Relaxed structures from a DFT study of Na on C's site in SiC (P63mc)

They can include metastable forms and reference structures, such as a clean host or a free molecule. Learned potentials proposed many of the starting structures, and made any amorphous part.

A periodic cell (C47NaSi48, charge -1), relaxed in r2SCAN:
96
Lattice="0 0 10.0772 9.2335 5.3309 0 0 10.6619 0" pbc="T T T"
Si 0.014 5.326 0.009
Si 3.095 5.323 0.013
Si 6.161 5.315 0.013
Si 1.546 7.998 0.008
Si 4.628 7.988 0.018
Si 3.1 10.646 0.014
Si 6.167 10.654 0.015
Si 4.633 13.318 0.022
Si 7.716 13.329 0.008
Si 0.015 1.697 1.651
C 1.615 2.675 1.894
C 0.014 5.312 1.916
C 3.111 5.336 1.902
C 6.169 5.319 1.903
C 1.551 7.985 1.898
C 4.616 7.988 1.902
C 7.648 8.003 1.893
C 0.013 10.541 1.869
C 3.091 10.651 1.903
C 6.151 10.663 1.905
C 4.646 13.316 1.906
C 7.71 13.314 1.899
Si 1.602 4.447 2.518
Si 4.636 4.426 2.537
Si 0.013 7.102 2.535
Si 3.08 7.107 2.534
Si 6.143 7.094 2.541
Si 1.546 9.764 2.548
Si 4.62 9.757 2.538
Si 7.658 9.775 2.52
Si 3.113 12.426 2.545
Si 6.18 12.434 2.536
Si 7.71 15.091 2.546
Na 0.014 2.835 3.664
C 1.564 4.371 4.449
C 4.617 4.409 4.426
C 7.726 4.48 4.426
C 0.012 7.088 4.426
C 3.036 7.099 4.427
C 6.023 7.061 4.427
C 4.635 9.746 4.428
C 1.526 9.822 4.427
C 3.23 12.394 4.43
C 6.227 12.426 4.429
C 7.702 9.686 4.454
Si 6.151 5.3 5.041
Si 1.519 8.025 5.046
Si 3.102 10.635 5.042
Si 7.74 13.352 5.046
Si 0.016 5.302 5.064
Si 3.08 5.306 5.061
Si 9.227 5.637 5.073
Si 4.565 7.982 5.057
Si 6.179 10.632 5.061
Si 4.692 13.306 5.058
Si 1.745 2.515 5.202
Si 7.513 7.809 5.206
C 0.013 5.328 6.935
C 3.093 5.33 6.946
C 6.159 5.322 6.927
C 1.543 8.002 6.932
C 4.617 7.996 6.946
C 3.1 10.654 6.928
C 6.169 10.661 6.947
C 4.645 13.325 6.947
C 7.716 13.333 6.934
C 0.012 0.045 6.96
C 1.597 2.672 7.039
C 7.665 8.002 7.035
Si 0.015 3.558 7.572
Si 3.122 3.567 7.61
Si 1.551 6.222 7.57
Si 4.631 6.219 7.571
Si 7.688 6.206 7.587
Si 0.015 8.904 7.55
Si 3.082 8.884 7.574
Si 6.139 8.9 7.611
Si 1.573 11.539 7.585
Si 4.631 11.549 7.574
Si 7.712 11.553 7.572
Si 6.179 14.213 7.576
C 0.015 3.585 9.438
C 7.665 6.179 9.441
C 0.016 8.875 9.433
C 1.597 11.51 9.444
C 3.11 3.553 9.483
C 1.557 6.217 9.47
C 4.629 6.214 9.467
C 3.092 8.872 9.467
C 6.156 8.885 9.482
C 4.636 11.545 9.47
C 7.707 11.549 9.471
C 6.171 14.203 9.47
Si 0.013 0.007 10.052
Si 1.529 2.634 10.067
Si 7.737 7.962 10.068

A periodic cell (C47NaSi48, charge -2, atomic moments summing to 0.5 μB), relaxed in r2SCAN:
96
Lattice="0 0 10.0772 9.2335 5.3309 0 0 10.6619 0" pbc="T T T"
Si 4.592 2.691 0.022
Si 3.054 5.349 0.022
Si 6.125 5.357 0.007
Si 1.512 8.024 0.008
Si 4.601 8.024 0.023
Si 3.068 10.688 0.007
Si 6.138 10.68 0.023
Si 9.215 10.684 0.011
Si 7.684 13.353 0.007
Si 9.22 7.163 1.67
C 1.593 2.73 1.899
C 4.608 2.691 1.91
C 3.062 5.363 1.909
C 6.131 5.359 1.9
C 1.521 8.011 1.897
C 4.589 8.022 1.91
C 7.611 8.056 1.903
C 3.062 10.69 1.898
C 6.134 10.693 1.909
C 9.213 10.674 1.896
C 7.675 13.34 1.897
C 9.215 15.954 1.875
Si 7.664 4.448 2.517
Si 1.524 4.469 2.548
Si 4.593 4.468 2.54
Si 3.056 7.133 2.547
Si 1.527 9.781 2.519
Si 4.599 9.799 2.54
Si 7.668 9.798 2.549
Si 9.214 12.449 2.527
Si 6.139 12.463 2.547
Si 3.067 1.809 2.552
Si 6.126 7.141 2.552
Na 9.17 6.404 3.953
C 3.088 1.813 4.438
C 1.534 4.509 4.433
C 4.595 4.472 4.431
C 7.633 4.466 4.403
C 3.048 7.14 4.439
C 6.108 7.146 4.44
C 1.565 9.797 4.4
C 4.598 9.805 4.431
C 7.658 9.84 4.435
C 9.215 12.423 4.397
C 6.152 12.471 4.437
Si 3.062 10.702 5.047
Si 9.216 10.686 5.043
Si 1.515 2.737 5.089
Si 4.613 2.698 5.057
Si 3.064 5.37 5.057
Si 6.133 5.369 5.05
Si 1.481 8.007 5.089
Si 4.582 8.029 5.056
Si 7.665 8.082 5.109
Si 6.129 10.705 5.056
Si 7.719 13.341 5.091
Si 9.219 15.198 5.399
C 4.595 2.69 6.944
C 3.069 5.349 6.943
C 6.134 5.351 6.932
C 4.601 8.024 6.943
C 3.06 10.682 6.93
C 6.124 10.683 6.943
C 9.215 10.694 6.931
C 1.539 2.715 6.979
C 9.209 5.39 7.026
C 1.567 7.98 6.983
C 7.65 8.052 6.989
C 7.627 13.31 6.985
Si 9.213 14.188 7.541
Si 1.53 0.927 7.558
Si 3.071 3.586 7.583
Si 6.131 3.569 7.584
Si 1.536 6.225 7.587
Si 4.597 6.25 7.571
Si 7.662 6.26 7.562
Si 3.067 8.901 7.584
Si 6.12 8.92 7.59
Si 9.215 8.921 7.566
Si 4.596 11.578 7.573
Si 7.662 11.558 7.586
C 7.63 6.224 9.429
C 9.216 8.953 9.429
C 1.567 11.557 9.427
C 9.216 14.226 9.45
C 3.069 3.583 9.468
C 6.133 3.578 9.478
C 1.523 6.238 9.479
C 4.588 6.249 9.469
C 3.064 8.909 9.478
C 6.128 8.915 9.472
C 4.607 11.578 9.47
C 7.674 11.568 9.479
Si 9.215 5.39 10.048
Si 1.492 2.673 10.067
Si 7.708 8.001 10.069

A periodic cell (C91NaSi92, charge -1), relaxed in r2SCAN:
184
Lattice="1.5389 7.9964 10.0772 10.7724 7.9964 0 -9.2335 10.6619 0" pbc="T T T"
Si -4.61 7.995 0.008
Si -1.542 7.995 0.001
Si 1.542 7.994 -0.001
Si -3.083 10.663 0.012
Si 0.001 10.659 0.008
Si 3.081 10.663 0.003
Si -1.543 13.331 0.007
Si 4.623 13.333 0.001
Si -0.016 1.748 1.645
C 1.597 2.699 1.856
C 0.002 5.324 1.875
C 3.098 5.343 1.868
C -4.614 7.996 1.894
C -1.538 7.993 1.887
C 1.541 7.992 1.886
C 4.619 8 1.879
C 7.696 7.998 1.878
C -6.161 10.664 1.881
C -3.083 10.662 1.897
C -0.003 10.661 1.89
C 3.072 10.661 1.889
C 6.152 10.66 1.884
C 9.174 10.684 1.878
C -4.606 13.333 1.88
C -1.538 13.326 1.889
C 1.541 13.331 1.883
C 4.623 13.328 1.891
C 7.701 13.322 1.892
C -3.068 16 1.872
C -0.006 15.989 1.886
C 3.082 15.999 1.893
C 1.53 18.576 1.869
Si -1.538 4.425 2.517
Si 1.568 4.469 2.488
Si -3.076 7.101 2.514
Si 0 7.1 2.514
Si 3.086 7.111 2.522
Si 6.158 7.109 2.51
Si -4.624 9.774 2.523
Si -1.543 9.77 2.519
Si 1.534 9.769 2.518
Si 4.613 9.775 2.511
Si 7.686 9.77 2.515
Si -6.136 12.442 2.503
Si -3.076 12.443 2.529
Si 0.003 12.442 2.517
Si 3.079 12.443 2.512
Si 6.158 12.435 2.514
Si -4.599 15.112 2.509
Si -1.538 15.103 2.516
Si 1.54 15.112 2.51
Si 4.614 15.109 2.515
Si -0.008 17.763 2.516
Si 3.067 17.777 2.522
Na 2.064 21.001 3.911
C 1.54 4.486 4.381
C -0.009 7.091 4.407
C 3.084 7.108 4.411
C 7.631 9.741 4.415
C -4.63 9.768 4.416
C -1.549 9.769 4.408
C 1.529 9.767 4.407
C 4.599 9.776 4.404
C 9.267 12.349 4.426
C -6.126 12.407 4.384
C -3.07 12.443 4.418
C 0.007 12.44 4.407
C 3.078 12.443 4.403
C 6.151 12.437 4.41
C -4.568 15.126 4.384
C -1.533 15.097 4.411
C 1.536 15.116 4.405
C 4.602 15.125 4.411
C 7.697 15.078 4.407
C -3.092 17.763 4.404
C -0.047 17.752 4.413
C 3.026 17.838 4.424
Si 0.009 5.314 5.044
Si -1.545 7.988 5.024
Si 1.54 7.982 5.028
Si 4.611 7.995 5.025
Si -3.087 10.668 5.036
Si -0.007 10.661 5.028
Si 3.065 10.663 5.027
Si 6.12 10.663 5.039
Si -1.536 13.322 5.035
Si 1.542 13.336 5.023
Si 4.609 13.34 5.03
Si 7.701 13.294 5.037
Si -3.064 15.993 5.033
Si -0.007 15.981 5.04
Si 3.054 16.024 5.036
Si 6.154 15.987 5.034
Si -1.577 18.635 5.042
Si 4.602 18.67 5.044
Si 9.109 10.564 5.146
Si -4.615 13.369 5.076
Si -6.111 15.971 5.073
Si 1.417 18.67 5.106
Si -6.979 13.729 5.383
C 1.532 7.996 6.909
C -3.078 10.653 6.92
C -0.006 10.664 6.909
C 3.075 10.665 6.908
C 6.148 10.665 6.923
C -1.521 13.329 6.921
C 1.545 13.341 6.901
C 4.615 13.335 6.914
C 7.696 13.32 6.921
C 10.778 13.318 6.924
C -3.069 15.992 6.928
C 0 15.995 6.929
C 3.075 16.006 6.923
C 6.153 15.994 6.921
C 9.222 15.98 6.901
C -4.602 18.666 6.904
C -1.544 18.657 6.933
C 4.615 18.669 6.931
C -4.554 13.309 6.971
C -6.135 16.052 6.964
C 1.52 18.653 6.971
C -0.027 21.314 6.988
C 3.055 21.312 7.022
Si -0.015 8.879 7.524
Si 3.086 8.877 7.526
Si 1.535 11.563 7.525
Si 4.611 11.557 7.548
Si 3.078 14.223 7.545
Si 6.156 14.218 7.547
Si 7.695 16.879 7.548
Si 4.666 22.24 7.537
Si -1.543 11.553 7.55
Si 7.672 11.556 7.578
Si -3.05 14.212 7.575
Si 0.008 14.216 7.551
Si 9.237 14.211 7.551
Si -7.686 16.887 7.564
Si -4.601 16.902 7.568
Si -1.541 16.881 7.563
Si 1.534 16.874 7.571
Si 4.616 16.889 7.556
Si -0.015 19.535 7.6
Si 3.072 19.544 7.577
Si 6.171 19.547 7.572
Si -3.082 19.55 7.556
Si 1.533 22.211 7.577
C 3.115 8.859 9.393
C -1.538 11.55 9.432
C 1.535 11.592 9.393
C 4.614 11.553 9.427
C 0.001 14.22 9.446
C 3.08 14.222 9.44
C 6.158 14.22 9.438
C 9.232 14.213 9.442
C 4.615 16.884 9.45
C 7.69 16.882 9.444
C 10.733 16.857 9.391
C 3.077 24.874 9.44
C -3.061 14.22 9.466
C -4.6 16.881 9.46
C -1.536 16.886 9.457
C 1.539 16.876 9.461
C -3.074 19.549 9.45
C -0.005 19.544 9.478
C 3.078 19.544 9.466
C 6.158 19.545 9.463
C -1.548 22.216 9.461
C 1.534 22.215 9.465
C 4.637 22.224 9.461
Si 1.536 8.028 10.031
Si 0.034 10.636 10.035
Si 3.04 10.638 10.03
Si -1.53 13.316 10.074
Si 1.539 13.331 10.055
Si 4.619 13.324 10.056
Si 7.696 13.332 10.068
Si 6.155 15.995 10.068
Si 9.229 15.991 10.057
Si -4.612 18.655 10.064
Si 7.704 18.66 10.069
Si -3.09 21.326 10.072
Si 3.092 21.334 10.069
Si 1.544 23.997 10.073
Si 4.619 23.997 10.074

A periodic cell (C91NaSi92, charge +1), relaxed in r2SCAN:
184
Lattice="1.5389 7.9964 10.0772 10.7724 7.9964 0 -9.2335 10.6619 0" pbc="T T T"
Si 0.003 0.01 0.006
Si -1.533 2.664 0.008
Si -3.089 5.327 0.002
Si -0.007 5.328 -0.001
Si 3.079 5.337 -0.001
Si 6.151 5.343 0.007
Si -4.627 7.991 0.002
Si -1.55 7.985 0.012
Si 1.538 7.991 0.009
Si 4.615 8.004 0.005
Si 7.695 8.001 0.005
Si -3.088 10.655 0.011
Si -0.003 10.654 0.001
Si 6.154 10.659 0.003
Si -4.62 13.332 0.001
C 1.601 2.704 1.839
C -0.003 5.338 1.887
C 3.09 5.346 1.883
C -4.624 7.996 1.889
C -1.545 7.994 1.897
C 1.539 7.997 1.893
C 4.621 8.001 1.892
C 7.703 8.002 1.901
C -6.154 10.659 1.883
C -3.081 10.659 1.893
C -0.004 10.658 1.886
C 3.075 10.662 1.884
C 6.162 10.662 1.894
C 9.256 10.672 1.921
C -4.601 13.332 1.883
C -1.536 13.328 1.883
C 1.534 13.32 1.873
C 4.607 13.324 1.875
C 7.686 13.331 1.889
C -3.074 16 1.894
C 0.004 15.997 1.89
C 3.076 15.984 1.88
C 1.558 18.676 1.919
Si -1.543 4.459 2.515
Si 1.553 4.473 2.491
Si -3.086 7.114 2.522
Si -0.002 7.114 2.524
Si 3.082 7.118 2.52
Si 6.157 7.112 2.523
Si -4.617 9.772 2.523
Si -1.542 9.772 2.524
Si 1.536 9.774 2.52
Si 4.613 9.775 2.518
Si 7.706 9.78 2.523
Si 10.875 9.836 2.474
Si -6.126 12.438 2.49
Si -3.07 12.437 2.517
Si -0.001 12.435 2.514
Si 3.071 12.436 2.511
Si 6.146 12.442 2.509
Si -4.613 15.109 2.516
Si -1.538 15.103 2.518
Si 1.538 15.09 2.506
Si 4.615 15.095 2.512
Si 0.011 17.776 2.521
Si 3.087 17.758 2.509
C 1.54 4.48 4.383
C -0.004 7.117 4.418
C 3.076 7.116 4.413
C -4.622 9.778 4.416
C -1.544 9.775 4.416
C 1.528 9.773 4.413
C 4.593 9.769 4.413
C 7.673 9.755 4.422
C -6.128 12.428 4.382
C -3.077 12.432 4.41
C -0.007 12.429 4.41
C 3.071 12.43 4.409
C 6.133 12.446 4.403
C 9.218 12.53 4.395
C -4.62 15.105 4.411
C -1.554 15.082 4.413
C 1.537 15.068 4.4
C 4.634 15.075 4.409
C 7.677 15.144 4.415
C 3.144 17.713 4.392
C -3.085 17.768 4.418
C -0.029 17.753 4.42
Si 3.154 21.374 4.932
Si 0.002 5.352 5.042
Si -1.542 8.007 5.042
Si 1.534 8.002 5.039
Si 4.608 7.997 5.043
Si -3.081 10.658 5.039
Si -0.009 10.657 5.04
Si 3.058 10.658 5.038
Si -4.601 13.328 5.032
Si -1.544 13.309 5.04
Si 1.53 13.301 5.038
Si 4.602 13.314 5.039
Si -6.148 16.009 5.033
Si -3.082 15.986 5.041
Si 6.143 16.008 5.043
Si 4.627 18.658 5.04
Na 0.892 20.06 4.982
Si 6.098 10.673 5.059
Si 7.636 13.398 5.052
Si -0.015 15.928 5.061
Si 3.102 15.908 5.052
Si -1.57 18.637 5.065
Si 8.565 11.104 5.3
Si 1.583 17.854 5.301
C 1.532 7.993 6.928
C -3.088 10.658 6.928
C -0.008 10.658 6.929
C 3.064 10.659 6.926
C 6.119 10.651 6.946
C -4.626 13.321 6.916
C -1.549 13.312 6.928
C 1.53 13.318 6.928
C 4.611 13.32 6.926
C 10.759 13.33 6.925
C 7.673 13.36 6.949
C -6.167 15.989 6.918
C -3.089 15.985 6.926
C 3.089 15.962 6.948
C 6.145 16 6.929
C 9.23 15.997 6.931
C -1.555 18.648 6.941
C -4.625 18.653 6.928
C 4.605 18.652 6.922
C 3.036 21.302 6.852
C -0.029 15.96 6.951
C 1.517 18.637 6.968
C -0.027 21.317 6.969
Si 3.072 19.539 7.545
Si 1.529 22.217 7.546
Si 4.602 22.205 7.524
Si -0.004 8.885 7.56
Si 3.07 8.882 7.556
Si -1.548 11.54 7.561
Si 1.528 11.544 7.559
Si 4.596 11.549 7.562
Si 7.639 11.577 7.59
Si -3.085 14.208 7.556
Si -0.016 14.191 7.572
Si 3.074 14.192 7.572
Si 6.135 14.233 7.572
Si 9.223 14.229 7.568
Si 1.526 16.819 7.592
Si -7.7 16.882 7.558
Si -4.625 16.875 7.556
Si -1.555 16.862 7.574
Si 4.613 16.875 7.569
Si 7.689 16.881 7.56
Si -3.099 19.543 7.572
Si -0.034 19.528 7.597
Si 6.149 19.544 7.555
C 4.624 11.563 9.442
C -3.087 14.212 9.448
C -4.623 16.877 9.448
C 3.07 19.544 9.437
C 6.153 19.543 9.448
C 1.536 22.212 9.44
C 4.602 22.204 9.425
C 3.078 8.888 9.45
C -1.541 11.546 9.46
C 1.538 11.548 9.454
C -0.009 14.207 9.46
C 3.071 14.211 9.462
C 6.149 14.226 9.46
C 9.233 14.22 9.46
C -1.548 16.876 9.462
C 1.531 16.864 9.475
C 4.611 16.883 9.458
C 7.694 16.881 9.455
C 10.774 16.884 9.461
C -3.081 19.546 9.46
C -0.01 19.543 9.466
C -1.55 22.224 9.47
C 3.076 24.884 9.455
Si 3.093 10.673 10.046
Si -4.621 18.653 10.073
Si 4.613 18.659 10.073
Si -0.004 21.329 10.075
Si 3.07 21.318 10.064
Si 6.145 21.32 10.064
Si 1.539 23.992 10.075
Si 4.611 23.982 10.066

A periodic cell (C91NaSi92, charge +3), relaxed in r2SCAN:
184
Lattice="1.5389 7.9964 10.0772 10.7724 7.9964 0 -9.2335 10.6619 0" pbc="T T T"
Si 6.153 5.343 0.01
Si -1.548 7.989 0.011
Si 1.546 7.991 0.011
Si 4.618 8.001 0
Si -3.082 10.656 0.008
Si 0 10.657 0.014
Si 3.079 10.659 0.006
Si -4.61 13.325 0.007
Si -1.538 13.326 0.013
Si 1.543 13.325 0.01
Si 0.097 1.835 1.828
C 1.625 2.716 1.809
C 9.243 10.67 1.849
C 1.55 18.663 1.849
C 0.001 5.334 1.882
C 3.083 5.337 1.884
C -4.619 7.995 1.884
C -1.541 7.994 1.893
C 1.543 7.994 1.893
C 4.621 8.001 1.889
C 7.702 8.001 1.898
C -6.154 10.661 1.881
C -3.079 10.661 1.89
C -0.001 10.661 1.894
C 3.078 10.661 1.891
C 6.145 10.675 1.877
C -4.613 13.328 1.891
C -1.538 13.325 1.894
C 1.541 13.323 1.893
C 4.614 13.328 1.884
C 7.694 13.325 1.885
C -3.076 15.998 1.895
C 0.005 15.977 1.882
C 3.074 15.995 1.885
Si -1.535 4.464 2.499
Si 1.543 4.473 2.507
Si -3.081 7.112 2.515
Si 0.001 7.117 2.519
Si 3.082 7.111 2.52
Si 6.149 7.108 2.524
Si -4.611 9.768 2.516
Si -1.54 9.773 2.521
Si 1.538 9.772 2.52
Si 4.609 9.773 2.518
Si 7.651 9.789 2.477
Si -6.131 12.426 2.511
Si -3.076 12.436 2.522
Si 0 12.436 2.525
Si 3.079 12.436 2.521
Si 6.149 12.451 2.514
Si -4.616 15.106 2.519
Si -1.546 15.096 2.521
Si 1.546 15.091 2.52
Si 4.619 15.102 2.512
Si -0.01 17.723 2.479
Si 3.098 17.764 2.5
Na 0.602 19.887 3.763
C 1.513 4.422 4.399
C 0 7.114 4.411
C 3.074 7.098 4.412
C -4.617 9.775 4.41
C -1.541 9.775 4.412
C 1.538 9.772 4.412
C 4.616 9.767 4.412
C 7.711 9.798 4.423
C -6.193 12.428 4.402
C -3.093 12.439 4.413
C -0.008 12.437 4.416
C 3.076 12.435 4.414
C 6.151 12.442 4.41
C 9.224 12.489 4.407
C -4.624 15.1 4.41
C -1.546 15.104 4.413
C 1.539 15.095 4.415
C 4.626 15.095 4.407
C 7.689 15.121 4.409
C 3.113 17.739 4.408
C -3.073 17.771 4.416
C 0.027 17.766 4.427
Si 0.009 5.354 5.043
Si -1.54 8.004 5.035
Si 1.541 7.999 5.031
Si 4.611 7.99 5.037
Si -3.079 10.662 5.036
Si -0.003 10.66 5.031
Si 3.071 10.661 5.031
Si 6.12 10.677 5.046
Si -4.631 13.328 5.039
Si -1.549 13.321 5.037
Si 1.533 13.313 5.037
Si 4.608 13.323 5.035
Si 7.652 13.374 5.046
Si 3.094 15.933 5.048
Si -6.159 15.981 5.035
Si -3.086 15.987 5.042
Si 6.152 16.001 5.04
Si 4.637 18.658 5.048
Si -0.006 15.946 5.054
Si -1.559 18.645 5.072
Si 3.043 21.308 5.062
Si 8.992 10.902 5.242
Si 1.621 18.316 5.249
C 1.537 7.995 6.92
C -3.085 10.66 6.922
C -0.006 10.662 6.92
C 3.08 10.663 6.919
C 6.156 10.661 6.927
C -4.63 13.322 6.923
C -1.548 13.328 6.922
C 1.536 13.328 6.924
C 4.618 13.333 6.919
C 7.688 13.332 6.931
C 10.766 13.325 6.925
C -6.163 15.984 6.919
C -3.081 15.99 6.925
C -0.003 15.985 6.936
C 3.077 15.986 6.932
C 6.152 15.996 6.926
C 9.227 15.992 6.922
C -4.614 18.653 6.922
C -1.538 18.656 6.937
C 4.61 18.655 6.928
C 3.056 21.312 6.939
C 1.543 18.636 7.013
C -0.016 21.339 7.011
Si -0.007 8.883 7.531
Si 3.08 8.881 7.528
Si -1.552 11.553 7.535
Si 1.535 11.552 7.528
Si 4.62 11.56 7.532
Si -7.695 16.877 7.538
Si 7.65 11.578 7.611
Si -3.088 14.212 7.554
Si -0.009 14.203 7.559
Si 3.078 14.206 7.56
Si 6.149 14.227 7.562
Si 9.23 14.223 7.559
Si 1.537 16.825 7.616
Si -4.621 16.874 7.551
Si -1.547 16.87 7.568
Si 4.619 16.879 7.566
Si 7.69 16.884 7.555
Si -3.086 19.544 7.563
Si -0.019 19.536 7.593
Si 3.097 19.547 7.592
Si 6.153 19.545 7.557
Si 1.549 22.227 7.588
Si 4.613 22.208 7.557
C 3.085 8.889 9.428
C -1.558 11.563 9.432
C 1.545 11.556 9.428
C 4.654 11.573 9.418
C -3.083 14.216 9.447
C -4.621 16.88 9.445
C 10.77 16.882 9.432
C 6.15 19.547 9.449
C 3.078 24.857 9.434
C -0.003 14.212 9.451
C 3.079 14.213 9.452
C 6.159 14.224 9.453
C 9.235 14.219 9.455
C -1.541 16.879 9.455
C 1.538 16.868 9.482
C 4.616 16.88 9.456
C 7.697 16.885 9.453
C -3.078 19.549 9.453
C -0.002 19.545 9.467
C 3.078 19.544 9.469
C -1.542 22.221 9.48
C 1.54 22.209 9.466
C 4.615 22.209 9.45
Si 1.541 7.966 9.984
Si -0.027 10.682 9.984
Si 3.132 10.694 9.958
Si -1.547 13.337 10.07
Si 1.539 13.337 10.069
Si 4.625 13.342 10.073
Si -3.082 15.991 10.073
Si 9.23 15.994 10.067
Si -4.609 18.651 10.066
Si 7.683 18.662 10.061
Si 6.154 21.323 10.073
Si 1.535 23.982 10.069
Si 4.622 23.98 10.07

A periodic cell (C91NaSi92, charge -2, atomic moments summing to 0.5 μB), relaxed in r2SCAN:
184
Lattice="1.5389 7.9964 10.0772 10.7724 7.9964 0 -9.2335 10.6619 0" pbc="T T T"
Si 6.15 5.331 0.006
Si -4.62 7.991 0.001
Si -3.08 10.663 0.004
Si 3.08 10.663 0.001
Si -4.629 13.329 0.002
Si -1.544 13.33 0.003
Si 4.62 13.327 -0.001
Si 0.014 1.808 1.656
C 1.613 2.707 1.873
C -0.001 5.324 1.888
C 3.084 5.335 1.888
C -4.626 7.996 1.887
C -1.545 7.99 1.887
C 1.54 7.991 1.887
C 4.622 7.996 1.885
C 7.696 7.998 1.876
C -6.159 10.666 1.876
C -3.082 10.659 1.891
C -0.003 10.654 1.881
C 3.077 10.657 1.887
C 6.152 10.661 1.882
C 9.175 10.696 1.885
C -4.61 13.326 1.89
C -1.538 13.321 1.889
C 1.54 13.312 1.873
C 4.618 13.321 1.887
C 7.689 13.33 1.886
C -3.074 15.993 1.892
C -0.002 15.973 1.877
C 3.078 15.981 1.877
C 1.537 18.594 1.861
Si -1.546 4.447 2.531
Si 1.545 4.446 2.529
Si -3.088 7.109 2.516
Si -0.003 7.104 2.515
Si 3.083 7.108 2.515
Si 6.162 7.107 2.518
Si -4.625 9.775 2.52
Si -1.543 9.767 2.514
Si 1.536 9.768 2.514
Si 4.618 9.772 2.514
Si 7.69 9.779 2.527
Si -6.148 12.444 2.533
Si -3.078 12.437 2.522
Si 0 12.43 2.513
Si 3.079 12.434 2.514
Si 6.158 12.436 2.519
Si -4.616 15.104 2.522
Si -1.538 15.094 2.529
Si 1.541 15.086 2.506
Si 4.611 15.097 2.525
Si -0.011 17.74 2.496
Si 3.084 17.754 2.503
Na 1.378 19.721 3.931
C 1.545 4.485 4.417
C -0.004 7.119 4.407
C 3.086 7.116 4.407
C -4.626 9.778 4.413
C -1.548 9.77 4.405
C 1.535 9.772 4.405
C 4.616 9.773 4.406
C 7.688 9.781 4.422
C -3.072 12.434 4.414
C -0.002 12.426 4.405
C 3.081 12.427 4.405
C 6.154 12.438 4.412
C -6.132 12.45 4.421
C 9.212 12.507 4.419
C 1.539 15.05 4.378
C -4.61 15.11 4.415
C -1.53 15.09 4.419
C 4.606 15.094 4.416
C 7.672 15.12 4.407
C -3.068 17.77 4.409
C -0.042 17.757 4.384
C 3.122 17.767 4.383
Si 0 5.347 5.036
Si -1.553 7.994 5.023
Si 1.54 7.996 5.026
Si 4.628 7.996 5.024
Si -3.085 10.66 5.033
Si -0.009 10.655 5.027
Si 3.079 10.656 5.028
Si 6.16 10.664 5.037
Si -4.613 13.331 5.039
Si -1.537 13.321 5.034
Si 1.538 13.309 5.023
Si 4.614 13.325 5.033
Si 7.677 13.348 5.041
Si -6.15 16 5.036
Si -3.062 15.988 5.035
Si 6.134 15.998 5.034
Si -1.532 18.667 5.04
Si 4.611 18.676 5.037
Si 9.211 10.762 5.118
Si 0.044 15.973 5.075
Si 3.033 15.976 5.074
Si 3.052 21.356 5.069
Si 1.547 17.848 5.381
C 1.539 7.994 6.909
C -3.088 10.655 6.919
C -0.006 10.655 6.909
C 3.078 10.658 6.91
C 6.156 10.657 6.924
C -4.614 13.329 6.929
C -1.544 13.31 6.92
C 1.538 13.327 6.907
C 4.619 13.313 6.92
C 7.681 13.334 6.931
C 10.768 13.33 6.925
C -6.15 15.998 6.922
C -3.08 15.989 6.925
C 6.152 15.994 6.924
C 9.221 15.985 6.903
C -4.603 18.653 6.904
C -1.53 18.652 6.929
C 4.608 18.657 6.928
C -0.045 15.948 6.969
C 3.12 15.95 6.97
C 1.536 18.687 7.023
C 3.089 21.347 6.969
C -0.025 21.354 6.996
Si -0.013 8.874 7.528
Si 3.091 8.876 7.527
Si -1.549 11.541 7.55
Si 1.536 11.556 7.53
Si 1.537 16.832 7.531
Si -4.613 16.882 7.549
Si 7.69 16.877 7.547
Si 4.621 11.544 7.55
Si 7.676 11.563 7.58
Si -3.073 14.21 7.556
Si -0.013 14.192 7.568
Si 3.088 14.194 7.568
Si 6.146 14.219 7.559
Si 9.227 14.214 7.552
Si -7.695 16.878 7.55
Si -1.545 16.869 7.569
Si 4.617 16.873 7.568
Si -3.071 19.544 7.553
Si 6.149 19.547 7.554
Si -0.004 19.563 7.572
Si 3.078 19.564 7.565
Si 1.54 22.217 7.575
Si 4.622 22.22 7.564
C 3.117 8.864 9.393
C -1.542 11.544 9.432
C 1.538 11.589 9.397
C 4.618 11.55 9.431
C 9.226 14.21 9.447
C -4.613 16.879 9.445
C 7.686 16.88 9.443
C 10.731 16.859 9.395
C -3.073 19.548 9.448
C 3.077 24.879 9.432
C -3.073 14.212 9.452
C -0.003 14.205 9.46
C 3.078 14.207 9.461
C 6.15 14.217 9.454
C -1.545 16.882 9.463
C 1.536 16.86 9.457
C 4.616 16.884 9.46
C -0.005 19.547 9.465
C 3.083 19.544 9.458
C 6.157 19.546 9.45
C -1.554 22.218 9.472
C 1.538 22.214 9.464
C 4.628 22.216 9.457
Si 1.538 8.044 10.036
Si 0.036 10.638 10.044
Si 3.047 10.642 10.038
Si -1.537 13.312 10.074
Si 1.538 13.322 10.071
Si 4.614 13.316 10.076
Si -0.001 15.986 10.075
Si 3.074 15.987 10.076
Si 6.152 15.994 10.075
Si 9.225 15.99 10.058
Si 1.539 18.643 10.065
Si -4.612 18.658 10.06
Si 7.701 18.658 10.068
Si 3.083 21.321 10.07
Si 1.544 23.993 10.068
Si 4.612 23.995 10.068
